Relaxed structures: Fm-3m ErAs(100) on Fm-3m TaN(100)

5 cells of ErAs(100) on 9 of TaN(100), with [031] along [011]; the film is strained by +2.6% and +2.6% in the plane and −0.5% along its normal. The learned potential PET-MAD placed the film on the substrate, for up to three pairs of terminations. DFT then relaxed up to 6 Å on each side of the interface, with the rest of the substrate held and the rest of the film rigid, and the same atoms of each slab alone.

The interface (25 As, 25 Er, 54 N and 54 Ta atoms), relaxed in r2SCAN+rVV10:
158
Lattice="9.3095 0 0 0 9.3095 0 0 0 40.32" pbc="T T F"
N 2.826 3.003 7.368
N 5.929 3.003 7.368
N 9.032 3.003 7.368
N 2.826 6.106 7.368
N 5.929 6.106 7.368
N 9.032 6.106 7.368
N 2.826 9.209 7.368
N 5.929 9.209 7.368
N 9.032 9.209 7.368
Ta 1.272 1.448 7.729
Ta 4.376 1.448 7.729
Ta 7.479 1.448 7.729
Ta 1.272 4.551 7.729
Ta 4.376 4.551 7.729
Ta 7.479 4.551 7.729
Ta 1.272 7.654 7.729
Ta 4.376 7.654 7.729
Ta 7.479 7.654 7.729
Ta 2.865 3.025 9.654
Ta 5.969 3.025 9.654
Ta 9.072 3.025 9.654
Ta 2.865 6.128 9.654
Ta 5.969 6.128 9.654
Ta 9.072 6.128 9.654
Ta 2.865 9.231 9.654
Ta 5.969 9.231 9.654
Ta 9.072 9.231 9.654
N 1.314 1.476 9.905
N 4.418 1.476 9.905
N 7.521 1.476 9.905
N 1.314 4.58 9.905
N 4.418 4.58 9.905
N 7.521 4.58 9.905
N 1.314 7.683 9.905
N 4.418 7.683 9.905
N 7.521 7.683 9.905
N 2.802 3.011 11.909
N 5.905 3.011 11.909
N 9.009 3.011 11.909
N 2.802 6.114 11.909
N 5.905 6.114 11.909
N 9.009 6.114 11.909
N 2.802 9.217 11.909
N 5.905 9.217 11.909
N 9.009 9.217 11.909
Ta 1.259 1.462 12.12
Ta 4.362 1.462 12.12
Ta 7.465 1.462 12.12
Ta 1.259 4.565 12.12
Ta 4.362 4.565 12.12
Ta 7.465 4.565 12.12
Ta 1.259 7.668 12.12
Ta 4.362 7.668 12.12
Ta 7.465 7.668 12.12
Ta 0.013 0.151 14.096
Ta 3.096 0.155 14.095
Ta 6.155 0.179 14.112
Ta 3.092 3.243 14.093
Ta 9.303 3.243 14.09
Ta 6.197 3.261 14.082
Ta 3.091 6.386 14.099
Ta 6.196 6.377 14.081
Ta 9.297 6.374 14.083
N 7.746 1.694 14.336
N 1.546 4.808 14.326
N 4.628 4.817 14.324
N 7.735 7.942 14.335
N 1.546 1.699 14.419
N 4.628 1.711 14.428
N 7.737 4.807 14.396
N 1.534 7.916 14.421
N 4.633 7.911 14.42
N 9.193 3.147 16.339
N 6.075 3.225 16.348
N 6.18 6.342 16.35
N 9.285 6.265 16.339
N 3.02 0.097 16.365
N 6.171 0.063 16.39
N 9.191 0.149 16.411
N 3.083 3.277 16.395
N 3.006 6.279 16.401
Ta 7.598 1.722 16.541
Ta 1.378 4.704 16.5
Ta 4.688 4.808 16.53
Ta 7.736 7.736 16.525
Ta 7.686 4.73 16.646
Ta 1.501 1.649 16.661
Ta 4.517 1.609 16.666
Ta 1.505 7.894 16.672
Ta 4.561 7.891 16.672
N 1.586 4.954 18.539
Ta 6.142 0.451 18.604
N 7.922 1.614 18.606
Ta 6.199 3.15 18.622
Ta 0.031 3.244 18.609
Ta 2.75 3.183 18.596
N 4.528 4.579 18.581
Ta 3.354 6.343 18.611
Ta 6.048 6.325 18.627
Ta 9.225 6.431 18.604
N 7.519 7.98 18.566
Ta 0 9.138 18.602
Ta 3.065 0.107 18.77
N 1.363 1.497 18.926
N 4.44 1.832 18.916
N 7.711 4.796 18.865
N 1.677 7.715 18.932
N 4.759 8.068 18.928
As 6.739 1.918 21.204
As 1.26 3.841 21.183
Er 7.698 4.807 21.201
As 4.809 5.754 21.2
As 8.639 7.675 21.199
As 3.039 0.151 21.442
Er 0.354 1.204 21.375
Er 4.108 2.827 21.373
Er 1.965 6.8 21.368
Er 5.698 8.393 21.373
As 0.232 1.079 24.149
Er 6.76 2.012 24.145
As 3.972 2.95 24.148
Er 1.169 3.867 24.143
As 7.694 4.797 24.085
Er 4.904 5.732 24.144
As 2.102 6.646 24.149
Er 8.625 7.583 24.145
Er 3.038 0.142 24.203
As 5.844 8.518 24.15
As 3.038 0.142 26.98
Er 0.245 1.073 26.98
As 6.762 2.004 26.98
Er 3.969 2.935 26.98
As 1.176 3.866 26.98
Er 7.693 4.797 26.98
As 4.9 5.728 26.98
Er 2.107 6.659 26.98
As 8.624 7.59 26.98
Er 5.831 8.521 26.98
Er 3.038 0.144 29.887
As 0.244 1.075 29.853
Er 6.762 2.006 29.887
As 3.967 2.937 29.853
Er 1.177 3.868 29.887
As 7.691 4.798 29.853
Er 4.9 5.73 29.887
As 2.105 6.66 29.853
Er 8.624 7.592 29.887
As 5.829 8.522 29.853
Er 0.243 1.077 32.665
Er 3.967 2.939 32.665
Er 7.691 4.8 32.665
Er 2.105 6.662 32.665
Er 5.829 8.524 32.665
As 3.039 0.145 32.807
As 6.763 2.007 32.807
As 1.177 3.869 32.807
As 4.901 5.731 32.807
As 8.624 7.593 32.807

The strained slab of Fm-3m ErAs(100) alone (25 As and 25 Er atoms), relaxed in r2SCAN+rVV10:
50
Lattice="9.3095 0 0 0 9.3095 0 0 0 25.6" pbc="T T F"
As 2.715 0.086 7.057
As 6.438 1.948 7.057
As 0.853 3.809 7.057
As 4.577 5.671 7.057
As 8.3 7.533 7.057
Er 9.231 1.017 7.217
Er 3.645 2.879 7.217
Er 7.369 4.741 7.217
Er 1.783 6.602 7.217
Er 5.507 8.464 7.217
Er 2.715 0.086 9.94
Er 6.438 1.947 9.94
Er 0.853 3.809 9.94
Er 4.577 5.671 9.94
Er 8.3 7.533 9.94
As 9.231 1.017 9.972
As 3.645 2.878 9.972
As 7.369 4.74 9.972
As 1.784 6.602 9.972
As 5.507 8.464 9.972
As 2.715 0.085 12.8
Er 9.231 1.016 12.8
As 6.439 1.947 12.8
Er 3.646 2.878 12.8
As 0.853 3.809 12.8
Er 7.369 4.74 12.8
As 4.577 5.671 12.8
Er 1.784 6.602 12.8
As 8.3 7.533 12.8
Er 5.507 8.464 12.8
Er 2.715 0.087 15.708
As 9.229 1.018 15.674
Er 6.439 1.949 15.708
As 3.644 2.88 15.674
Er 0.853 3.811 15.708
As 7.368 4.742 15.674
Er 4.577 5.673 15.708
As 1.782 6.603 15.674
Er 8.301 7.535 15.708
As 5.506 8.465 15.674
Er 9.229 1.02 18.486
Er 3.643 2.882 18.486
Er 7.367 4.744 18.486
Er 1.782 6.606 18.486
Er 5.505 8.467 18.486
As 2.715 0.089 18.628
As 6.439 1.95 18.628
As 0.853 3.812 18.628
As 4.577 5.674 18.628
As 8.301 7.536 18.628
